Relaxed point defects in ZnBeSe2 (Pmc21)

Each is one defect in a periodic cell, named by the atoms that it adds and removes. Nearby atoms may have rearranged, and its site needn't be the most stable one. Unless it was free, the lattice is the bulk crystal's, which may come from another functional.

One interstitial Zn atom (Be12Se24Zn13, charge +2), relaxed in r2SCAN:
49
Lattice="3.8022 -6.6415 6.289 3.8022 -6.6415 -6.289 7.6044 6.6415 0" pbc="T T T"
Se 5.734 -7.61 -4.074
Se 9.495 -0.986 -4.075
Se 3.798 -4.557 -3.841
Se 7.597 -4.525 -3.821
Be 5.7 -5.567 -3.15
Zn 3.801 -2.216 -3.185
Zn 7.595 -2.179 -3.191
Zn 11.417 -2.094 -3.179
Be 9.501 1.053 -3.202
Be 9.455 -5.555 -3.119
Se 5.706 -5.659 -0.908
Se 9.516 -5.653 -0.902
Se 13.323 -5.645 -0.918
Se 5.706 0.979 -0.89
Se 9.508 0.971 -0.906
Se 11.462 -2.147 -0.751
Se 7.617 -8.753 -0.687
Se 11.406 -8.742 -0.675
Se 3.745 -2.144 -0.738
Se 7.6 -2.13 -0.713
Se 7.596 4.632 -0.743
Be 5.572 -1.137 -0.081
Be 9.623 -1.142 -0.094
Zn 7.615 2.373 -0.112
Zn 7.621 -11.099 0.012
Be 5.724 -7.701 -0.028
Be 9.503 -7.7 -0.019
Be 13.276 -7.673 -0.03
Zn 3.832 -4.462 0.016
Zn 7.612 -4.499 0.037
Zn 11.425 -4.474 -0.003
Be 1.919 -1.028 -0.026
Zn 3.791 2.212 0.045
Zn 7.595 -0.007 0.927
Se 5.708 -7.619 2.216
Se 9.496 -7.631 2.23
Se 5.683 -0.998 2.242
Se 9.509 -1.016 2.231
Se 3.823 -4.553 2.44
Se 11.404 -4.561 2.434
Se 7.611 2.095 2.422
Se 7.615 -4.56 2.459
Be 5.717 -5.589 3.146
Be 9.518 -5.6 3.105
Zn 11.526 -2.267 3.136
Zn 3.692 -2.27 3.206
Zn 7.587 -2.272 3.218
Be 9.559 1.069 3.154
Se 5.729 -5.641 5.384

One interstitial Be atom (Be13Se24Zn12, charge +1, atomic moments summing to 0.5 μB), relaxed in r2SCAN:
49
Lattice="3.8022 -6.6415 6.289 3.8022 -6.6415 -6.289 7.6044 6.6415 0" pbc="T T T"
Se 5.745 -7.621 -4.08
Se 9.503 -0.99 -4.097
Se 3.821 -4.544 -3.872
Se 7.604 -4.527 -3.882
Be 5.718 -5.571 -3.177
Zn 3.804 -2.2 -3.172
Zn 7.602 -2.188 -3.185
Be 9.517 1.067 -3.231
Be 9.45 -5.532 -3.127
Zn 11.419 -2.002 -3.08
Se 5.665 0.996 -0.995
Se 9.558 1.001 -0.993
Se 5.711 -5.675 -0.936
Se 9.496 -5.664 -0.921
Se 13.326 -5.67 -0.913
Se 7.6 -2.112 -0.754
Se 7.595 -8.759 -0.697
Se 11.401 -8.754 -0.714
Se 3.817 -2.1 -0.735
Se 11.384 -2.095 -0.689
Se 7.616 4.476 -0.669
Be 13.324 -7.731 -0.052
Zn 3.83 -4.428 -0.053
Zn 7.589 -4.444 -0.051
Be 1.914 -1.089 -0.05
Be 5.737 -1.029 -0.098
Be 9.43 -1.005 -0.058
Zn 7.626 -11.108 -0.005
Be 5.685 -7.711 -0.026
Be 9.497 -7.713 -0.041
Zn 11.405 -4.446 -0.049
Zn 7.61 2.054 -0.038
Zn 3.789 2.181 -0.034
Be 7.623 0.044 1.66
Se 5.684 -7.637 2.223
Se 9.5 -7.635 2.198
Se 5.704 -0.97 2.198
Se 9.518 -0.993 2.23
Se 7.592 -4.566 2.384
Se 11.401 -4.551 2.389
Se 3.824 -4.545 2.401
Se 7.621 2.147 2.485
Be 5.704 -5.597 3.116
Be 9.498 -5.586 3.06
Zn 3.714 -2.273 3.202
Zn 7.592 -2.304 3.18
Zn 11.529 -2.293 3.226
Be 9.576 1.094 3.17
Se 5.696 -5.68 5.352

Se in place of one Be atom (Be11Se25Zn12, charge +2), relaxed in r2SCAN:
48
Lattice="3.8022 -6.6415 6.289 3.8022 -6.6415 -6.289 7.6044 6.6415 0" pbc="T T T"
Se 5.687 -7.611 -4.068
Se 9.515 -0.965 -4.079
Se 3.8 -4.552 -3.866
Se 7.6 -4.548 -3.847
Zn 3.74 -2.221 -3.256
Zn 7.631 -2.193 -3.266
Be 5.687 -5.573 -3.168
Be 9.503 1.07 -3.185
Be 9.519 -5.465 -3.139
Zn 11.39 -2.163 -3.143
Se 5.717 1.226 -0.969
Se 5.704 -5.655 -0.929
Se 9.543 -5.671 -0.906
Se 13.321 -5.658 -0.923
Se 9.486 0.953 -0.93
Se 3.486 -2.262 -0.798
Se 7.903 -2.26 -0.806
Se 7.614 -8.746 -0.684
Se 11.392 -8.728 -0.699
Se 11.461 -2.114 -0.716
Se 7.547 4.546 -0.733
Zn 7.6 -11.096 -0.004
Be 5.719 -7.7 -0.031
Be 9.497 -7.712 -0.012
Be 13.288 -7.685 -0.025
Zn 3.795 -4.569 0.037
Zn 7.609 -4.573 0.027
Zn 11.456 -4.446 -0.006
Se 5.704 -1.087 -0.049
Be 1.765 -1.02 0
Be 9.635 -1.049 0.004
Zn 3.69 2.25 0.04
Zn 7.731 2.267 0.066
Se 5.678 -7.605 2.208
Se 9.51 -0.969 2.224
Se 9.485 -7.639 2.264
Se 3.804 -4.54 2.447
Se 7.597 -4.546 2.445
Se 11.415 -4.526 2.428
Se 5.698 -0.978 2.459
Se 7.62 2.131 2.462
Be 9.52 -5.56 3.021
Be 5.695 -5.585 3.131
Zn 11.407 -2.19 3.115
Be 9.51 1.066 3.139
Zn 3.674 -2.246 3.187
Zn 7.718 -2.244 3.172
Se 5.7 -5.658 5.371
